Relaxed surfaces of PrN (R3m)

Miller indices refer to the conventional cell with roughly a = 3.7 Å, c = 8.9 Å. A slab's termination, or an adsorbate's site, needn't be the most stable one. Unless it was free, the lattice is the bulk crystal's, which may come from another functional.

A (01-12) slab (6 N and 6 Pr atoms), relaxed in r2SCAN+rVV10 with the first 4 atoms held:
12
Lattice="3.6774 0 0 0 3.6793 0 0 0 28.6251" pbc="T T F"
N 0.103 0 12.982
Pr 1.857 1.84 13.042
Pr 0.02 0 15.643
N 1.944 1.84 15.583
Pr 1.862 1.84 7.877
N 0.121 0 7.971
N 1.889 1.84 10.347
Pr 0.032 0 10.406
Pr 1.873 1.84 18.236
N 0.053 0 18.291
N 1.947 1.84 20.658
Pr 0.028 0 20.761
